Relaxed structures from a DFT study of SiI2 adsorbed on Si-terminated IrSi(011) (axes b < a < c)

They can include metastable forms and reference structures, such as a clean host or a free molecule. Learned potentials proposed many of the starting structures, and made any amorphous part.

A slab (I2Ir48Si49), relaxed in rev-vdW-DF2 with the first 48 atoms held:
99
Lattice="13.176 0 0 -5.5698 11.9409 0 0 0 22.5" pbc="T T F"
Si 6.923 2.416 6
Si -0.296 2.818 6
Si 2.237 5.401 6
Si 8.194 5.803 6
Si -2.449 8.386 6
Si 3.507 8.788 6
Si 6.04 11.371 6
Si -1.179 11.774 6
Ir 0.398 0.6 6.788
Ir 4.62 2.107 6.788
Ir 8.888 3.585 6.788
Ir -0.066 5.092 6.788
Ir 4.201 6.571 6.788
Ir 8.423 8.078 6.788
Ir -0.485 9.556 6.788
Ir 3.737 11.063 6.788
Ir 6.696 0.194 7.05
Ir 10.963 1.672 7.05
Ir 2.009 3.179 7.05
Ir 6.277 4.657 7.05
Ir -2.677 6.164 7.05
Ir 1.59 7.643 7.05
Ir 5.812 9.15 7.05
Ir -3.096 10.628 7.05
Si 2.703 0.961 7.837
Si 8.66 1.364 7.837
Si 11.193 3.947 7.837
Si 3.973 4.349 7.837
Si 6.506 6.932 7.837
Si -0.713 7.334 7.837
Si 1.82 9.917 7.837
Si 7.777 10.319 7.837
Si 12.434 0.724 8.916
Si 5.215 1.126 8.916
Si 7.747 3.709 8.916
Si 0.528 4.111 8.916
Si 3.061 6.694 8.916
Si 9.018 7.096 8.916
Si -1.625 9.68 8.916
Si 4.331 10.082 8.916
Ir 10.131 0.415 9.704
Ir 1.222 1.894 9.704
Ir 5.444 3.401 9.704
Ir 9.712 4.879 9.704
Ir 0.758 6.386 9.704
Ir 5.025 7.864 9.704
Ir -3.929 9.371 9.704
Ir 0.339 10.849 9.704
Ir 3.315 0.003 9.918
Ir 7.52 1.505 9.917
Ir -1.377 2.971 9.907
Ir 2.854 4.502 9.936
Ir 7.113 5.963 9.909
Ir -1.852 7.469 9.906
Ir 2.42 8.949 9.949
Ir 6.644 10.461 9.913
Si 9.509 2.653 10.746
Si -1.175 5.256 10.732
Si 7.322 8.243 10.749
Si 0.111 8.635 10.724
Si 2.624 11.243 10.748
Si -4.549 11.61 10.742
Si 3.504 2.279 10.765
Si 4.817 5.649 10.752
Si 0.132 2.149 11.88
Si 6.134 2.512 11.885
Si 8.591 5.136 11.881
Si 1.466 5.489 11.866
Si 3.94 8.118 11.859
Si -3.211 8.477 11.882
Si -0.753 11.111 11.88
Si 5.268 11.472 11.883
Ir 6.854 0.309 12.62
Ir 10.992 1.87 12.6
Ir 2.169 3.287 12.624
Ir 6.264 4.864 12.57
Ir -2.525 6.256 12.583
Ir 5.979 9.254 12.593
Ir -3.052 10.811 12.585
Ir 1.665 7.8 12.69
Ir 4.204 1.353 12.829
Ir 8.371 2.897 12.798
Ir -0.478 4.342 12.771
Ir 8.017 7.329 12.818
Ir -0.963 8.838 12.813
Ir 3.322 10.312 12.791
Ir 7.507 11.843 12.805
Ir 3.702 5.862 13.064
Si 9.115 0.655 13.409
Si 1.871 1.063 13.429
Si 10.353 4.056 13.414
Si 5.718 7.055 13.434
Si 8.241 9.614 13.413
Si 0.97 10.052 13.428
Si 4.425 3.616 13.475
Si -0.315 6.608 13.504
Si 2.514 7.013 14.71
I 0.42 6.128 16.115
I 3.601 8.512 16.388

A slab (I2Ir48Si49), relaxed in rev-vdW-DF2 with the first 48 atoms held:
99
Lattice="13.176 0 0 -5.5698 11.9409 0 0 0 22.5" pbc="T T F"
Si 6.923 2.416 6
Si -0.296 2.818 6
Si 2.237 5.401 6
Si 8.194 5.803 6
Si -2.449 8.386 6
Si 3.507 8.788 6
Si 6.04 11.371 6
Si -1.179 11.774 6
Ir 0.398 0.6 6.788
Ir 4.62 2.107 6.788
Ir 8.888 3.585 6.788
Ir -0.066 5.092 6.788
Ir 4.201 6.571 6.788
Ir 8.423 8.078 6.788
Ir -0.485 9.556 6.788
Ir 3.737 11.063 6.788
Ir 6.696 0.194 7.05
Ir 10.963 1.672 7.05
Ir 2.009 3.179 7.05
Ir 6.277 4.657 7.05
Ir -2.677 6.164 7.05
Ir 1.59 7.643 7.05
Ir 5.812 9.15 7.05
Ir -3.096 10.628 7.05
Si 2.703 0.961 7.837
Si 8.66 1.364 7.837
Si 11.193 3.947 7.837
Si 3.973 4.349 7.837
Si 6.506 6.932 7.837
Si -0.713 7.334 7.837
Si 1.82 9.917 7.837
Si 7.777 10.319 7.837
Si 12.434 0.724 8.916
Si 5.215 1.126 8.916
Si 7.747 3.709 8.916
Si 0.528 4.111 8.916
Si 3.061 6.694 8.916
Si 9.018 7.096 8.916
Si -1.625 9.68 8.916
Si 4.331 10.082 8.916
Ir 10.131 0.415 9.704
Ir 1.222 1.894 9.704
Ir 5.444 3.401 9.704
Ir 9.712 4.879 9.704
Ir 0.758 6.386 9.704
Ir 5.025 7.864 9.704
Ir -3.929 9.371 9.704
Ir 0.339 10.849 9.704
Ir 7.521 1.499 9.906
Ir -1.383 2.978 9.95
Ir 2.841 4.491 9.913
Ir 7.118 5.973 9.919
Ir -1.853 7.475 9.917
Ir 2.426 8.941 9.907
Ir 6.657 10.472 9.936
Ir -2.26 11.934 9.91
Si 3.52 2.272 10.748
Si 9.485 2.664 10.725
Si -1.179 5.273 10.748
Si 4.823 5.639 10.742
Si 0.136 8.623 10.746
Si 2.628 11.227 10.732
Si 7.307 8.249 10.765
Si -4.557 11.619 10.753
Si 0.136 2.148 11.859
Si 6.163 2.507 11.882
Si 8.62 5.141 11.88
Si 1.465 5.502 11.883
Si 3.935 8.119 11.88
Si -3.239 8.483 11.885
Si -0.781 11.107 11.881
Si 5.27 11.46 11.866
Ir 6.849 0.286 12.585
Ir 2.176 3.283 12.592
Ir 6.321 4.841 12.586
Ir -2.519 6.28 12.621
Ir 1.62 7.84 12.601
Ir 5.972 9.258 12.623
Ir -3.108 10.834 12.571
Ir 11.039 1.83 12.691
Ir 4.215 1.359 12.818
Ir 8.41 2.867 12.814
Ir -0.481 4.343 12.791
Ir 3.704 5.873 12.806
Ir 8.007 7.324 12.829
Ir -1.002 8.868 12.798
Ir 3.326 10.313 12.771
Ir 7.506 11.833 13.066
Si 1.915 1.085 13.434
Si 4.438 3.644 13.413
Si 10.343 4.082 13.428
Si -0.258 6.626 13.409
Si 5.674 7.033 13.429
Si 0.981 10.027 13.415
Si 9.059 0.637 13.505
Si 8.228 9.587 13.475
Si 11.889 1.045 14.712
I 9.785 0.168 16.114
I -0.203 2.548 16.388

A slab (I2Ir48Si49), relaxed in rev-vdW-DF2 with the first 48 atoms held:
99
Lattice="13.176 0 0 -5.5698 11.9409 0 0 0 22.5" pbc="T T F"
Si 6.923 2.416 6
Si -0.296 2.818 6
Si 2.237 5.401 6
Si 8.194 5.803 6
Si -2.449 8.386 6
Si 3.507 8.788 6
Si 6.04 11.371 6
Si -1.179 11.774 6
Ir 0.398 0.6 6.788
Ir 4.62 2.107 6.788
Ir 8.888 3.585 6.788
Ir -0.066 5.092 6.788
Ir 4.201 6.571 6.788
Ir 8.423 8.078 6.788
Ir -0.485 9.556 6.788
Ir 3.737 11.063 6.788
Ir 6.696 0.194 7.05
Ir 10.963 1.672 7.05
Ir 2.009 3.179 7.05
Ir 6.277 4.657 7.05
Ir -2.677 6.164 7.05
Ir 1.59 7.643 7.05
Ir 5.812 9.15 7.05
Ir -3.096 10.628 7.05
Si 2.703 0.961 7.837
Si 8.66 1.364 7.837
Si 11.193 3.947 7.837
Si 3.973 4.349 7.837
Si 6.506 6.932 7.837
Si -0.713 7.334 7.837
Si 1.82 9.917 7.837
Si 7.777 10.319 7.837
Si 12.434 0.724 8.916
Si 5.215 1.126 8.916
Si 7.747 3.709 8.916
Si 0.528 4.111 8.916
Si 3.061 6.694 8.916
Si 9.018 7.096 8.916
Si -1.625 9.68 8.916
Si 4.331 10.082 8.916
Ir 10.131 0.415 9.704
Ir 1.222 1.894 9.704
Ir 5.444 3.401 9.704
Ir 9.712 4.879 9.704
Ir 0.758 6.386 9.704
Ir 5.025 7.864 9.704
Ir -3.929 9.371 9.704
Ir 0.339 10.849 9.704
Ir 7.525 1.507 9.916
Ir -1.375 2.981 9.915
Ir 2.837 4.487 9.913
Ir -1.851 7.47 9.902
Ir 2.424 8.947 9.911
Ir 6.637 10.464 9.904
Ir -2.258 11.937 9.919
Ir 7.116 5.977 9.983
Si 3.512 2.277 10.74
Si 9.515 2.641 10.737
Si 4.805 5.645 10.736
Si 7.307 8.268 10.726
Si 0.128 8.62 10.739
Si 2.631 11.228 10.742
Si -4.556 11.608 10.739
Si -1.171 5.26 10.751
Si 8.632 5.106 11.827
Si 0.096 2.136 11.888
Si 6.134 2.5 11.877
Si 1.446 5.478 11.884
Si 3.903 8.109 11.86
Si -3.25 8.449 11.891
Si -0.774 11.09 11.884
Si 5.252 11.452 11.877
Ir 6.855 0.286 12.591
Ir 10.968 1.843 12.602
Ir 2.153 3.265 12.591
Ir -2.516 6.26 12.584
Ir 1.612 7.809 12.585
Ir 5.978 9.229 12.552
Ir -3.091 10.779 12.582
Ir 6.323 4.784 12.741
Ir 4.19 1.337 12.794
Ir 8.387 2.886 12.79
Ir -0.496 4.322 12.817
Ir 3.705 5.859 12.795
Ir -0.997 8.847 12.798
Ir 3.318 10.29 12.801
Ir 7.489 11.823 12.8
Ir 7.973 7.256 12.892
Si 9.103 0.632 13.426
Si 1.857 1.04 13.398
Si 4.383 3.612 13.438
Si -0.273 6.609 13.424
Si 8.201 9.577 13.439
Si 0.979 10.007 13.405
Si 10.37 4.036 13.477
Si 5.548 7.135 13.561
Si 7.58 5.594 14.542
I 9.326 4.466 16.158
I 5.817 6.726 16.293

A slab (I2Ir48Si49), relaxed in rev-vdW-DF2 with the first 48 atoms held:
99
Lattice="13.176 0 0 -5.5698 11.9409 0 0 0 22.5" pbc="T T F"
Si 6.923 2.416 6
Si -0.296 2.818 6
Si 2.237 5.401 6
Si 8.194 5.803 6
Si -2.449 8.386 6
Si 3.507 8.788 6
Si 6.04 11.371 6
Si -1.179 11.774 6
Ir 0.398 0.6 6.788
Ir 4.62 2.107 6.788
Ir 8.888 3.585 6.788
Ir -0.066 5.092 6.788
Ir 4.201 6.571 6.788
Ir 8.423 8.078 6.788
Ir -0.485 9.556 6.788
Ir 3.737 11.063 6.788
Ir 6.696 0.194 7.05
Ir 10.963 1.672 7.05
Ir 2.009 3.179 7.05
Ir 6.277 4.657 7.05
Ir -2.677 6.164 7.05
Ir 1.59 7.643 7.05
Ir 5.812 9.15 7.05
Ir -3.096 10.628 7.05
Si 2.703 0.961 7.837
Si 8.66 1.364 7.837
Si 11.193 3.947 7.837
Si 3.973 4.349 7.837
Si 6.506 6.932 7.837
Si -0.713 7.334 7.837
Si 1.82 9.917 7.837
Si 7.777 10.319 7.837
Si 12.434 0.724 8.916
Si 5.215 1.126 8.916
Si 7.747 3.709 8.916
Si 0.528 4.111 8.916
Si 3.061 6.694 8.916
Si 9.018 7.096 8.916
Si -1.625 9.68 8.916
Si 4.331 10.082 8.916
Ir 10.131 0.415 9.704
Ir 1.222 1.894 9.704
Ir 5.444 3.401 9.704
Ir 9.712 4.879 9.704
Ir 0.758 6.386 9.704
Ir 5.025 7.864 9.704
Ir -3.929 9.371 9.704
Ir 0.339 10.849 9.704
Ir 7.52 1.501 9.908
Ir -1.379 2.971 9.906
Ir 2.846 4.498 9.919
Ir 7.118 5.982 9.936
Ir -1.844 7.469 9.949
Ir 2.429 8.944 9.917
Ir 6.643 10.459 9.91
Ir -2.259 11.936 9.913
Si 3.513 2.278 10.742
Si 9.506 2.65 10.733
Si -1.153 5.244 10.724
Si 0.148 8.624 10.75
Si 2.63 11.232 10.746
Si -4.556 11.613 10.749
Si 4.829 5.632 10.765
Si 7.329 8.245 10.753
Si 0.11 2.167 11.882
Si 6.137 2.522 11.88
Si 8.6 5.143 11.866
Si 1.458 5.509 11.88
Si 3.929 8.115 11.885
Si -3.239 8.496 11.859
Si -0.76 11.118 11.883
Si 5.269 11.451 11.881
Ir 6.863 0.306 12.6
Ir 10.983 1.851 12.584
Ir 2.157 3.299 12.587
Ir 6.307 4.849 12.625
Ir 1.628 7.836 12.622
Ir 6.005 9.228 12.572
Ir -3.071 10.824 12.594
Ir -2.565 6.299 12.689
Ir 4.199 1.363 12.805
Ir 8.382 2.897 12.772
Ir -0.514 4.356 12.813
Ir 3.695 5.877 12.83
Ir -0.99 8.865 12.795
Ir 3.333 10.305 12.799
Ir 7.499 11.858 12.818
Ir 7.994 7.327 13.065
Si 9.115 0.651 13.414
Si 1.869 1.085 13.414
Si 4.418 3.639 13.43
Si -0.231 6.622 13.427
Si 8.222 9.658 13.435
Si 0.987 10.032 13.41
Si 10.367 4.002 13.504
Si 5.652 7.034 13.475
Si 9.542 6.739 14.71
I 9.63 4.465 16.116
I -2.712 8.358 16.375

A slab (I2Ir48Si49), relaxed in rev-vdW-DF2 with the first 48 atoms held:
99
Lattice="13.176 0 0 -5.5698 11.9409 0 0 0 22.5" pbc="T T F"
Si 6.923 2.416 6
Si -0.296 2.818 6
Si 2.237 5.401 6
Si 8.194 5.803 6
Si -2.449 8.386 6
Si 3.507 8.788 6
Si 6.04 11.371 6
Si -1.179 11.774 6
Ir 0.398 0.6 6.788
Ir 4.62 2.107 6.788
Ir 8.888 3.585 6.788
Ir -0.066 5.092 6.788
Ir 4.201 6.571 6.788
Ir 8.423 8.078 6.788
Ir -0.485 9.556 6.788
Ir 3.737 11.063 6.788
Ir 6.696 0.194 7.05
Ir 10.963 1.672 7.05
Ir 2.009 3.179 7.05
Ir 6.277 4.657 7.05
Ir -2.677 6.164 7.05
Ir 1.59 7.643 7.05
Ir 5.812 9.15 7.05
Ir -3.096 10.628 7.05
Si 2.703 0.961 7.837
Si 8.66 1.364 7.837
Si 11.193 3.947 7.837
Si 3.973 4.349 7.837
Si 6.506 6.932 7.837
Si -0.713 7.334 7.837
Si 1.82 9.917 7.837
Si 7.777 10.319 7.837
Si 12.434 0.724 8.916
Si 5.215 1.126 8.916
Si 7.747 3.709 8.916
Si 0.528 4.111 8.916
Si 3.061 6.694 8.916
Si 9.018 7.096 8.916
Si -1.625 9.68 8.916
Si 4.331 10.082 8.916
Ir 10.131 0.415 9.704
Ir 1.222 1.894 9.704
Ir 5.444 3.401 9.704
Ir 9.712 4.879 9.704
Ir 0.758 6.386 9.704
Ir 5.025 7.864 9.704
Ir -3.929 9.371 9.704
Ir 0.339 10.849 9.704
Ir 7.527 1.506 9.915
Ir -1.379 2.973 9.902
Ir 2.84 4.492 9.919
Ir 7.112 5.96 9.913
Ir -1.848 7.471 9.912
Ir 2.429 8.948 9.915
Ir -2.254 11.931 9.905
Ir 6.653 10.468 9.984
Si 3.514 2.27 10.739
Si -1.174 5.252 10.739
Si 4.824 5.638 10.74
Si 7.33 8.233 10.736
Si 0.132 8.623 10.742
Si 2.616 11.231 10.736
Si -4.528 11.61 10.726
Si 9.507 2.655 10.75
Si 5.222 11.471 11.828
Si 0.099 2.117 11.891
Si 6.139 2.481 11.887
Si 8.596 5.116 11.884
Si 1.446 5.477 11.884
Si 3.917 8.106 11.877
Si -3.233 8.455 11.859
Si -0.774 11.091 11.876
Ir 6.847 0.269 12.601
Ir 10.981 1.856 12.581
Ir 2.143 3.246 12.583
Ir 6.292 4.822 12.591
Ir -2.537 6.252 12.585
Ir 1.605 7.823 12.591
Ir -3.094 10.81 12.551
Ir 5.907 9.245 12.742
Ir 4.187 1.334 12.8
Ir 8.37 2.868 12.816
Ir -0.493 4.326 12.798
Ir 3.685 5.853 12.793
Ir 7.986 7.325 12.795
Ir -1.009 8.847 12.8
Ir 3.313 10.31 12.787
Ir 7.451 11.785 12.894
Si 1.851 1.031 13.439
Si 4.402 3.612 13.398
Si 10.348 4.036 13.423
Si -0.277 6.607 13.405
Si 5.663 6.99 13.438
Si 0.968 10.008 13.426
Si 9.088 0.653 13.477
Si 8.366 9.534 13.559
Si 6.115 10.724 14.547
I 4.34 11.829 16.15
I 7.872 9.611 16.301
